Relaxed structures: amorphous SiO2/HfO2 with an oxide layer of 50% Ga and 50% Te

Each slab has the added oxide between SiO2 below and HfO2 above. Learned potentials melted, quenched and relaxed it. DFT then relaxed only its middle, for up to 12 steps.

A slab (Ga4Hf24O110Si24Te4), relaxed in r2SCAN:
166
Lattice="10.5 0 0 0 10.5 0 0 0 29" pbc="T T F"
O 4.976 3.59 5.204
O 7.311 4.863 5.255
O 5.118 6.359 5.264
O 6.064 8.851 5.316
O 5.819 0.955 5.405
O 8.28 0.032 5.536
O 8.697 2.614 5.51
O 0.345 1.408 5.582
O 3.318 1.573 5.682
Si 5.746 4.946 5.72
O 3.46 8.271 5.919
Si 6.719 10.214 5.941
Si 4.845 2.131 5.956
O 9.864 5.05 6.013
Si 5.002 7.804 5.994
Si 9.296 1.217 6.086
Si 8.514 4.124 6.067
Si 1.825 1.175 6.26
O 1.703 10.051 6.265
O 1.164 7.209 6.471
Si 2.095 8.552 6.746
Si 0.31 5.913 7.045
O 5.679 4.941 7.353
O 1.847 2.175 7.548
O 5.481 2.404 7.466
O 7.958 3.794 7.564
O 5.318 7.782 7.594
O 6.62 9.999 7.578
O 9.252 0.925 7.715
O 1.253 4.799 7.777
Si 6.4 3.652 8.037
O 9.771 6.56 8.07
O 2.117 8.838 8.344
Si 1.799 3.466 8.526
Si 5.643 9.071 8.527
O 8.858 8.914 8.744
O 4.357 10.012 8.845
Si 9.028 0.041 9.044
O 3.306 3.879 9.009
Si 9.144 7.376 9.304
Si 2.887 9.654 9.524
O 6.574 3.973 9.586
O 0.873 2.884 9.725
O 7.781 6.513 9.777
O 10.357 0.305 9.947
O 2.389 0.66 9.871
O 7.824 0.762 9.879
O 5.036 5.954 9.939
O 6.145 8.736 10.081
Si 3.743 4.937 10.194
Si 6.583 5.498 10.223
Si 1.021 1.372 10.323
O 2.413 5.764 10.446
O 10.206 7.418 10.525
O 2.593 8.699 10.792
Ga 1.534 7.237 10.955
Si 7.526 1.145 11.434
O 4.264 3.946 11.393
O 6.383 2.266 11.606
Si 6.103 8.996 11.71
O 6.683 4.99 11.791
O 0.998 1.655 11.922
Si 5.707 3.662 12.072
O 7.005 10.27 12.095
O 8.877 1.641 12.172
O 4.635 9.221 12.375
O 6.801 7.745 12.564
O 1.053 6.611 12.689
Si 10.267 1.283 12.907
Te 9.733 6.554 13.006
O 4.241 6.742 13.182
O 10.392 10.292 13.408
Si 3.896 8.316 13.54
O 5.44 3.639 13.646
O 2.474 8.801 14.041
Te 6.054 6.817 14.12
O 0.004 2.322 14.207
Te 1.639 3.425 14.239
O 9.746 7.919 14.309
O 2.95 2.11 14.37
O 9.774 5.387 14.55
O 7.692 2.614 14.66
O 5.056 8.312 14.818
Si 6.189 3.115 14.986
Hf 0.706 9.4 15.014
Te 3.833 0.549 15.384
O 5.357 1.833 15.597
O 7.443 7.481 15.723
O 2.026 0.203 16.009
Hf 8.75 1.654 16.049
O 1.563 3.869 16.004
O 6.175 4.35 16.001
O 10.182 0.237 16.125
Hf 9.431 6.643 16.116
O 7.473 0.269 16.383
O 0.473 7.953 16.526
O 4.206 0.303 17.209
O 8 5.914 17.55
O 10.116 2.417 17.587
O 7.622 2.574 17.568
O 10.418 5.61 17.572
Hf 6.654 7.599 17.653
Hf 6.193 0.892 17.776
O 5.347 6.107 17.825
Hf 0.824 0.661 17.981
O 5.123 2.665 18.036
Hf 1.093 3.955 18.02
Hf 6.361 4.263 18.043
O 5.84 9.337 18.052
Ga 1.05 8.229 18.424
O 10.102 9.539 18.386
O 2.85 7.638 18.546
O 2.202 2.227 18.558
O 2.554 4.841 18.838
O 2.099 9.906 18.841
O 8 7.853 19.138
Hf 4.026 9.431 19.169
O 7.731 0.652 19.3
Hf 8.876 2.446 19.343
Hf 9.172 5.911 19.271
Hf 3.934 6.108 19.32
Ga 3.873 2.495 19.404
O 7.825 4.262 19.509
Ga 8.693 9.562 19.529
O 4.833 0.768 19.728
O 10.368 4.146 19.717
O 10.381 1.093 19.793
O 5.031 4.328 19.785
O 0.087 7.366 19.756
O 5.082 7.782 19.847
O 3.886 2.509 21.41
O 9.137 2.505 21.409
O 3.888 6.002 21.404
O 9.136 6.007 21.404
O 3.886 9.518 21.402
O 9.134 9.517 21.4
O 1.161 2.507 21.608
O 6.412 2.504 21.598
O 1.158 6.004 21.601
O 6.41 6 21.605
O 1.159 9.509 21.598
O 6.408 9.504 21.601
Hf 0.043 0.757 21.893
Hf 5.293 0.754 21.89
Hf 0.045 4.254 21.896
Hf 5.293 4.251 21.895
Hf 0.046 7.757 21.888
Hf 5.298 7.752 21.892
Hf 2.629 2.506 22.995
Hf 7.876 2.502 22.991
Hf 2.631 6.004 22.987
Hf 7.881 6.001 22.99
Hf 2.63 9.509 22.985
Hf 7.881 9.506 22.987
O 1.477 0.754 23.419
O 3.919 0.757 23.364
O 6.725 0.754 23.416
O 9.168 0.754 23.365
O 6.729 4.25 23.42
O 1.48 4.258 23.422
O 3.921 4.256 23.368
O 9.168 4.256 23.364
O 1.484 7.757 23.41
O 3.922 7.758 23.357
O 6.734 7.752 23.416
O 9.173 7.758 23.357

A slab (Ga4Hf24O110Si24Te4), relaxed in r2SCAN:
166
Lattice="10.5 0 0 0 10.5 0 0 0 30" pbc="T T F"
O 4.485 0.013 5.031
O 4.401 7.62 5.093
O 4.502 2.638 5.577
Si 3.951 9.093 5.63
O 2.312 8.982 5.671
O 3.802 5.15 5.773
Si 5.057 1.201 6.028
O 6.688 1.162 6.193
O 2.048 3.235 6.405
Si 3.596 3.694 6.421
Si 4.222 6.594 6.374
O 0.42 6.954 6.808
Si 1.615 8.083 6.88
O 10.227 4.294 7.03
O 8.996 0.065 7.08
O 5.656 6.439 7.116
O 4.698 9.013 7.093
O 8.428 6.353 7.306
O 2.917 7.122 7.289
Si 7.608 0.792 7.509
O 4.47 0.941 7.545
Si 0.862 3.185 7.505
Si 9.959 5.845 7.547
O 0.477 1.61 7.688
O 0.916 9.347 7.681
Si 10.395 0.1 7.942
O 4.059 3.789 7.969
Si 6.963 6.134 8.008
Si 5.059 10.08 8.241
O 6.933 4.547 8.299
O 8.03 2.126 8.38
O 6.671 10.283 8.408
O 1.39 3.783 8.932
Si 7.282 3.287 9.23
O 10.283 5.795 9.166
O 6.863 7.031 9.359
O 4.199 9.554 9.476
O 9.897 10.451 9.477
Si 4.373 3.62 9.564
O 5.819 2.851 9.745
Si 0.839 4.849 9.998
O 4.408 5.151 10.225
O 3.458 2.676 10.501
O 8.207 3.756 10.453
O 1.937 5.811 10.682
Si 7.202 7.695 10.774
O 8.604 8.467 10.763
Si 9.104 10.044 10.82
Si 4.436 9.092 10.991
O 7.811 0.457 11.1
O 0.238 3.859 11.135
Si 3.445 6.008 11.242
O 6.054 8.815 11.177
O 3.742 7.647 11.252
Si 9.244 3.793 11.695
O 4.443 0.059 11.773
O 7.007 6.633 11.986
O 10.194 10.179 11.985
Ga 4.088 1.998 12.061
Ga 6.411 0.184 12.206
O 9.13 5.25 12.429
O 5.902 1.949 12.658
O 8.869 2.677 12.778
O 3.624 5.466 12.761
Si 7.825 5.842 13.129
O 3.216 2.889 13.37
O 1.633 9.342 13.46
Si 0.117 9.934 13.506
Ga 7.244 2.783 13.554
O 6.959 4.64 13.841
O 6.765 9.909 13.845
O 4.158 9.233 13.912
Si 3.27 4.387 13.967
O 9.63 8.849 14.182
O 0.067 0.74 14.426
O 8.216 6.75 14.382
Te 5.754 8.437 14.543
O 1.866 4.911 14.648
Si 2.717 9.336 14.668
O 4.355 4.481 15.187
Si 9.231 7.713 15.242
O 7.323 2.537 15.398
O 2.56 0.163 15.562
Te 0.201 4.6 15.586
O 0.065 6.837 15.595
O 2.607 8.015 15.571
Hf 6.903 4.71 16.078
Hf 0.843 0.88 16.243
O 6.126 6.473 16.214
O 0.979 2.907 16.309
O 5.617 9.078 16.263
O 8.379 8.261 16.493
Te 7.478 0.954 16.622
O 8.677 5.005 16.815
O 9.297 0.934 16.917
Ga 4.002 4.711 16.981
Hf 1.623 7.372 17.107
O 0.626 9.439 17.139
O 0.862 5.209 17.291
O 5.693 4.162 17.554
O 3.172 6.167 17.659
Hf 6.585 7.801 17.686
O 7.199 2.162 18.026
O 3.37 3.359 18.097
O 1.575 1.183 18.29
O 10.288 7.434 18.292
Hf 1.41 3.157 18.521
O 9.874 3.487 18.518
O 4.492 0.74 18.609
Te 9.822 9.245 18.569
O 7.015 9.564 18.599
O 2.551 8.421 18.737
Hf 9.601 5.567 18.796
O 7.687 6.417 18.853
Hf 5.215 2.581 19.021
O 5.201 7.288 19.097
Hf 2.867 10.358 19.36
Hf 8.391 2.844 19.756
Hf 3.073 6.612 19.777
O 1.121 5.866 19.931
O 6.603 3.857 20.089
O 0.328 9.338 20.139
O 6.687 1.361 20.34
O 4.264 5.057 20.346
Hf 6.231 5.905 20.282
Hf 6.192 9.775 20.418
O 9.609 1.579 20.49
O 1.684 3.238 20.492
O 9.097 4.697 20.543
O 4.396 2.332 20.857
O 1.974 0.547 20.985
O 4.271 10.003 20.984
O 6.859 7.998 21.145
O 9.574 7.25 21.37
O 3.549 7.485 21.447
Hf 0.58 1.968 21.779
Hf 3.28 3.721 21.881
Hf 0.183 5.558 22.02
Hf 5.954 2 22.213
O 6.616 5.709 22.224
Hf 0.092 8.898 22.208
O 6.794 10.416 22.309
O 2.25 5.286 22.453
Hf 3.153 0.195 22.689
O 10.343 3.62 22.735
O 10.302 0.452 22.831
Hf 8.015 7.238 22.77
O 2.401 2.123 22.861
O 7.823 2.327 23.026
O 5.035 3.747 22.963
O 1.868 9.25 22.992
O 0.781 7.161 23.24
Hf 2.872 7.319 23.244
O 8.957 8.918 23.387
O 4.869 0.938 23.512
O 9.079 5.66 23.476
Hf 8.591 0.576 23.947
O 3.989 9.052 23.944
Hf 5.909 9.503 23.926
Hf 5.676 5.46 23.986
O 6.474 7.531 24.096
Hf 8.715 3.703 24.161
O 3.922 6.192 24.488
O 7.061 4.462 24.96
O 9.314 2.047 25.065
O 7.149 10.384 25.116

A slab (Ga4Hf24O110Si24Te4), relaxed in r2SCAN:
166
Lattice="10.5 0 0 0 10.5 0 0 0 29" pbc="T T F"
O 0.985 2.749 5.159
O 1.237 5.369 5.285
O 4.037 5.784 5.356
O 2.121 0.061 5.533
O 10.129 0.573 5.533
O 2.299 7.861 5.511
O 9.185 4.072 5.741
O 6.572 4.59 5.844
Si 2.515 6.272 5.833
O 8.583 8.67 5.838
Si 1.067 1.28 5.868
O 7.373 2.01 5.921
Si 0.334 4.105 5.856
O 6.233 7.219 5.904
Si 5.492 5.781 6.17
Si 7.741 3.559 6.372
Si 1.964 9.177 6.408
Si 9.562 9.841 6.446
O 6.373 9.893 6.377
Si 7.108 8.425 6.537
Si 7.122 0.737 6.936
O 0.416 9.106 6.958
O 1.441 1.63 7.437
O 8.574 0.166 7.463
O 0.587 4.054 7.457
O 2.531 6.176 7.451
O 5.068 5.57 7.731
O 2.905 9.26 7.734
O 7.752 3.458 8.028
O 3.155 3.699 8.001
O 7.347 8.009 8.096
O 6.284 1.317 8.192
Si 1.657 3.068 8.173
Si 3.575 5.255 8.285
Si 6.871 2.602 9.079
Si 2.716 9.122 9.315
O 9.487 7.993 9.549
Si 7.876 8.115 9.608
O 1.265 2.855 9.702
O 5.594 3.397 9.696
O 1.595 8.011 9.707
O 3.26 5.576 9.831
O 2.177 0.055 9.872
O 4.079 8.753 10.148
O 7.515 9.584 10.211
O 7.85 2.383 10.38
Si 0.227 8.123 10.568
O 7.259 7.032 10.669
O 3.578 2.344 11.002
Si 1.991 2.704 11.122
Si 4.917 3.237 11.165
O 0.252 9.614 11.289
Si 3.038 5.305 11.412
Si 1.614 10.489 11.408
Si 4.28 9.154 11.725
O 1.908 4.172 11.781
O 4.486 4.651 11.835
O 0.073 7.053 11.754
Si 7.188 9.881 11.758
O 1.301 1.489 11.94
O 5.589 10.122 11.859
Si 7.563 2.238 11.989
O 5.972 2.529 12.144
O 2.882 9.832 12.205
O 7.907 0.699 12.332
O 2.635 6.55 12.299
Te 8.004 6.574 12.513
O 4.759 7.995 12.727
O 7.965 8.708 12.678
O 8.281 3.168 13.087
O 6.548 6.407 13.588
Hf 1.085 6.987 13.591
O 0.719 9.017 13.846
Ga 9.405 9.133 13.969
O 9.377 7.228 14.103
Te 4.429 6.818 14.183
O 2.724 7.686 14.601
Te 4.7 1.206 14.662
Si 8.431 3.322 14.748
O 1.22 5.32 14.743
O 3.334 10.47 14.903
O 8.708 4.877 15.01
O 6.106 0.024 15.106
O 8.753 10.361 15.057
O 9.715 2.368 15.164
O 5.04 7.8 15.615
O 7.269 2.754 15.698
Hf 1.874 9.39 15.695
Si 9.649 0.899 15.927
O 0.644 0.371 16.02
O 4.203 2.399 15.976
Te 1.292 3.964 16.131
Hf 9.326 6.496 16.088
Ga 6.38 9.009 16.077
O 0.418 7.792 16.253
O 7.804 7.882 16.43
O 0 4.952 17.073
O 2.698 4.285 17.343
O 8.987 1.067 17.426
O 2.661 9.278 17.513
Hf 7.316 2.495 17.743
O 5.63 9.222 17.726
O 5.725 1.28 17.881
O 5.816 3.839 17.943
O 2.399 1.499 17.956
O 2.339 6.788 18.028
Hf 4.058 2.56 18.118
O 5.85 6.711 18.06
O 9.288 6.799 18.132
Ga 0.672 7.653 18.234
Hf 4.09 7.892 18.273
Ga 7.533 7.6 18.444
O 8.259 3.865 18.777
O 0.379 9.34 18.886
Hf 2.257 0.085 19.257
O 7.745 9.248 19.255
Hf 9.354 0.131 19.381
Hf 9.577 5.126 19.447
Hf 2.297 5.185 19.386
Hf 5.729 5.225 19.398
Hf 5.821 10.432 19.376
O 0.706 4.048 19.533
O 3.949 4.008 19.584
O 7.575 1.288 19.747
O 4.043 9.254 19.688
O 4.128 1.27 19.839
O 0.534 1.128 19.903
O 7.55 6.321 19.906
O 4.111 6.51 19.866
O 0.635 6.608 19.88
O 2.332 0.081 21.51
O 5.841 0.084 21.508
O 9.342 0.083 21.503
O 2.33 5.332 21.511
O 5.839 5.337 21.508
O 9.337 5.337 21.514
O 2.335 2.605 21.71
O 5.837 2.608 21.7
O 9.336 2.611 21.701
O 2.345 7.857 21.706
O 5.844 7.861 21.698
O 9.347 7.858 21.706
Hf 0.584 1.49 21.993
Hf 4.087 1.493 21.995
Hf 7.589 1.493 21.989
Hf 0.594 6.741 22
Hf 4.094 6.744 21.993
Hf 7.593 6.744 21.994
Hf 2.335 4.076 23.095
Hf 5.839 4.078 23.089
Hf 9.336 4.077 23.095
Hf 2.345 9.326 23.095
Hf 5.846 9.326 23.09
Hf 9.347 9.329 23.091
O 0.588 0.115 23.464
O 4.09 0.117 23.463
O 7.598 0.117 23.458
O 0.582 2.924 23.522
O 4.09 2.928 23.52
O 7.585 2.927 23.517
O 0.588 5.365 23.472
O 4.086 5.368 23.461
O 7.585 5.369 23.467
O 0.598 8.173 23.527
O 4.1 8.176 23.521
O 7.593 8.177 23.519

A slab (Ga4Hf24O110Si24Te4), relaxed in r2SCAN:
166
Lattice="10.5 0 0 0 10.5 0 0 0 29" pbc="T T F"
O 3.092 10.142 5.148
O 5.09 1.649 5.165
O 2.459 2.173 5.181
O 7.808 2.2 5.43
O 2.63 7.328 5.455
Si 3.602 1.123 5.651
O 10.441 2.784 5.745
O 6.095 4.151 5.692
O 2.141 4.635 5.838
O 9.418 0.23 5.909
Si 6.279 2.517 5.882
O 0.182 6.115 5.901
Si 3.26 8.761 5.998
Si 1.507 3.139 6.077
Si 9.194 1.832 6.207
Si 1.749 6.162 6.231
O 4.846 8.746 6.222
O 8.343 5.433 6.338
O 9.32 8.074 6.465
O 6.265 6.781 6.637
Si 6.777 5.261 6.682
Si 9.443 6.507 6.837
O 7.219 9.412 6.76
Si 8.832 9.543 6.861
Si 6.088 8.315 7.128
O 3.617 1.126 7.281
O 6.202 2.205 7.481
O 2.619 8.9 7.476
O 1.699 2.822 7.672
O 8.988 1.961 7.832
O 1.749 6.509 7.838
O 6.53 4.688 8.182
Si 3.077 2.262 8.309
O 4.138 3.494 8.409
O 9.324 9.931 8.36
O 9.465 6.393 8.468
Si 5.746 3.326 8.559
Si 2.61 7.685 8.55
O 5.972 8.357 8.76
O 3.969 6.852 8.864
Si 9.344 0.891 9.082
O 0.325 1.057 9.697
O 2.883 1.587 9.734
O 8.587 4.231 9.802
Si 9.338 5.651 9.859
Si 4.975 7.813 9.857
O 6.278 2.861 9.997
O 1.733 7.788 9.988
O 0.383 5.254 10.258
O 8.311 0.883 10.356
O 4.032 8.992 10.447
Si 1.6 1.251 10.675
Si 7.405 3.719 10.783
O 8.477 6.637 10.817
Te 1.74 6.22 11.134
O 5.824 7.27 11.09
O 6.58 4.919 11.429
O 2.031 10.368 11.452
O 1.326 2.462 11.668
Si 7.091 6.431 11.665
Si 3.33 9.493 11.849
Si 7.954 1.319 11.904
O 8.164 2.925 11.952
O 6.38 1.141 12.259
O 0.527 6.703 12.422
O 3.075 8.154 12.764
O 4.344 10.289 12.791
O 8.96 0.689 12.994
O 3.852 2.341 13.031
Si 5 1.221 13.152
O 7.376 6.619 13.209
Ga 2.064 2.746 13.305
Ga 0.243 5.549 13.873
O 1.704 4.43 13.967
O 0.395 9.715 13.963
Si 10.19 0.629 14.065
O 0.541 2.033 14.22
O 6.27 3.907 14.393
Ga 7.517 5.236 14.361
Si 3.407 7.921 14.393
O 9.251 4.507 14.492
O 5.525 1.188 14.715
O 2.604 6.594 14.757
O 4.952 7.816 14.834
O 10.225 6.92 14.957
O 2.624 9.053 15.279
O 9.693 0.718 15.647
O 7.794 2.029 15.744
Hf 0.275 8.715 15.727
Te 5.976 2.683 15.816
O 7.416 6.234 15.941
Hf 9.785 2.89 16.021
Hf 2.444 5.095 16.031
O 3.301 3.377 16.061
O 2.907 0.963 16.277
Ga 5.762 7.033 16.281
O 8.884 8.884 16.276
O 0.456 4.654 16.398
Hf 9.403 6.019 16.67
Hf 8.018 0.122 16.778
O 4.219 6.007 16.971
Te 3.217 9.839 17.079
O 8.578 4.047 17.158
O 0.411 7.275 17.324
O 6.204 0.839 17.469
O 0.606 2.233 17.505
O 1.366 9.507 17.457
O 6.271 8.202 17.587
Hf 2.665 2.405 17.772
O 6.173 4.737 17.968
O 2.375 4.642 18.14
O 8.957 0.718 18.312
O 3.597 0.728 18.709
O 4.341 3.128 18.783
Te 4.483 5.069 18.751
O 9.466 5.743 18.759
O 8.979 8.476 19.043
Hf 7.844 4.435 19.125
Hf 0.404 8.259 19.187
Hf 5.537 1.285 19.313
Hf 7.097 8.222 19.338
Hf 10.44 1.432 19.4
Hf 0.604 4.688 19.371
O 9.516 3.264 19.61
O 1.552 2.817 19.797
O 6.793 2.826 19.849
O 7.001 6.301 19.881
O 1.345 6.534 19.867
O 0.965 10.095 19.852
O 6.542 10.076 19.883
O 0.16 1.225 21.489
O 5.41 1.22 21.501
O 0.156 4.72 21.489
O 5.405 4.715 21.503
O 0.158 8.222 21.491
O 5.407 8.211 21.502
O 2.689 1.219 21.685
O 7.938 1.218 21.694
O 2.685 4.724 21.687
O 7.932 4.715 21.702
O 2.687 8.222 21.687
O 7.936 8.217 21.697
Hf 1.572 2.971 21.968
Hf 6.821 2.965 21.989
Hf 1.571 6.472 21.971
Hf 6.821 6.466 21.989
Hf 1.572 9.972 21.971
Hf 6.824 9.967 21.985
Hf 4.156 1.218 23.081
Hf 9.413 1.218 23.08
Hf 4.154 4.719 23.083
Hf 9.413 4.716 23.081
Hf 4.154 8.218 23.083
Hf 9.411 8.218 23.081
O 0.208 2.971 23.446
O 0.207 6.469 23.447
O 0.206 9.973 23.445
O 3.009 2.97 23.497
O 5.451 2.965 23.461
O 8.266 2.965 23.514
O 3.009 6.472 23.502
O 5.452 6.463 23.462
O 8.267 6.469 23.511
O 3.008 9.97 23.505
O 5.45 9.967 23.452
O 8.265 9.969 23.511

A slab (Ga4Hf24O110Si24Te4), relaxed in r2SCAN:
166
Lattice="10.5 0 0 0 10.5 0 0 0 29" pbc="T T F"
O 4.387 8.602 5.056
O 2.157 7.042 5.196
O 7.006 9.18 5.221
O 1.742 9.541 5.274
O 4.971 0.527 5.466
O 9.665 8.575 5.484
Si 2.89 8.423 5.632
Si 5.517 9.542 5.773
O 5.868 2.868 5.911
O 2.182 4.626 5.936
O 10.315 5.756 5.876
O 10.125 0.453 6.004
O 7.888 6.806 5.98
O 8.047 4.34 6.08
Si 8.16 8.385 6.055
Si 0.329 9.527 6.094
O 3.144 2.26 6.219
Si 1.388 6 6.173
Si 4.702 1.822 6.378
O 0.4 2.81 6.394
Si 8.85 5.644 6.545
Si 1.938 3.24 6.699
Si 7.188 3.207 6.803
Si 9.874 1.693 6.976
O 8.286 2.009 6.958
O 3.113 8.473 7.249
O 5.635 9.435 7.386
O 8.072 8.752 7.649
O 0.643 9.047 7.632
O 1.496 6.551 7.705
O 4.987 1.571 7.97
O 8.966 5.626 8.168
Si 1.843 8.073 8.173
O 1.97 3.516 8.284
O 6.578 3.609 8.272
O 10.328 1.296 8.46
Si 6.776 9.222 8.513
Si 5.485 2.692 9.042
O 6.137 7.855 9.142
O 3.042 5.7 9.322
O 4.275 3.587 9.474
Si 2.8 4.143 9.492
Si 8.832 6.173 9.733
O 2.353 8.105 9.716
O 7.01 10.15 9.797
O 9.125 7.774 9.858
Si 10.291 0.91 10.025
O 0.109 9.832 10.302
O 7.322 6.033 10.442
O 8.845 1.348 10.473
O 6.012 2.147 10.454
Si 3.051 6.81 10.463
Si 6.123 7.179 10.585
O 10.031 5.527 10.676
O 2.103 3.862 10.909
O 0.83 1.664 10.96
O 4.59 6.815 10.986
Si 9.761 8.685 11.046
Ga 7.602 2.142 11.361
Si 7.135 9.8 11.406
O 3.316 1.599 11.543
Si 1.992 2.455 11.704
O 2.063 6.392 11.659
O 6.393 8.382 11.691
Si 0.478 6.14 11.9
O 8.64 9.493 11.898
O 10.438 7.675 12.113
Ga 4.955 1.751 12.235
O 6.629 0.601 12.254
O 7.94 3.523 12.411
O 5.31 3.466 12.829
O 1.538 2.821 13.232
O 0.363 5.225 13.229
Si 6.717 4.061 13.325
O 6.812 5.735 13.31
O 4.424 0.99 13.876
Si 0.822 3.963 14.167
Te 10.067 0.74 14.734
Te 7.386 6.874 14.727
O 10.056 9.336 14.732
O 9.985 3.288 14.814
O 2.698 9.348 14.769
O 6.913 3.647 14.869
Te 4.432 9.938 14.893
O 1.86 4.288 15.377
O 1.612 6.993 15.575
Ga 8.506 3.847 15.748
O 8.523 5.769 15.738
O 5.81 6.705 15.705
Te 4.279 3.139 15.942
O 0.982 0.611 16.023
O 8.754 0.959 16.023
Hf 1.056 8.777 15.971
O 4.13 0.523 16.414
O 4.08 4.893 16.718
Hf 2 5.664 16.882
O 5.728 2.651 16.984
O 8.28 3.281 17.424
O 10.235 7.917 17.42
O 3.261 2.614 17.543
O 0.095 5.298 17.559
Hf 5.364 6.372 17.729
O 3.546 7.175 17.7
O 1.893 9.395 17.747
O 0.314 2.515 17.765
O 7.318 7.092 17.906
Hf 1.831 1.058 17.987
Hf 9.064 1.267 18.067
Ga 9.123 6.406 18.058
Hf 5.235 0.987 18.185
O 5.687 9.534 18.198
O 8.628 9.82 18.588
O 7.136 1.4 18.673
O 5.529 4.797 18.935
O 2.116 4.958 18.948
O 0.269 0.365 19.022
O 3.502 0.252 19.051
Hf 3.538 8.711 19.126
Hf 7.22 3.5 19.155
Hf 0.132 3.917 19.159
Hf 7.208 8.638 19.224
Hf 0.12 8.886 19.18
Hf 3.615 3.75 19.348
O 8.752 4.966 19.287
O 1.997 2.463 19.738
O 5.303 7.567 19.678
O 5.215 2.397 19.754
O 9.059 2.495 19.781
O 9.038 7.607 19.763
O 1.84 7.865 19.795
O 0.153 3.624 21.387
O 3.654 3.625 21.388
O 7.156 3.622 21.387
O 0.162 8.875 21.383
O 3.661 8.87 21.383
O 7.155 8.874 21.386
O 0.154 1.099 21.581
O 3.657 1.097 21.574
O 7.152 1.096 21.578
O 0.151 6.348 21.581
O 3.655 6.345 21.584
O 7.159 6.344 21.575
Hf 1.905 2.214 21.867
Hf 5.404 2.216 21.869
Hf 8.903 2.214 21.869
Hf 1.904 7.461 21.866
Hf 5.408 7.462 21.867
Hf 8.904 7.464 21.866
Hf 0.15 4.876 22.972
Hf 3.652 4.876 22.974
Hf 7.155 4.878 22.971
Hf 0.156 10.126 22.967
Hf 3.657 10.126 22.965
Hf 7.154 10.128 22.969
O 1.902 3.58 23.343
O 5.402 3.584 23.344
O 8.902 3.584 23.342
O 1.909 8.83 23.338
O 5.408 8.833 23.34
O 8.909 8.837 23.334
O 1.909 0.772 23.39
O 5.402 0.777 23.397
O 8.903 0.777 23.396
O 1.898 6.023 23.396
O 5.407 6.025 23.395
O 8.901 6.028 23.401
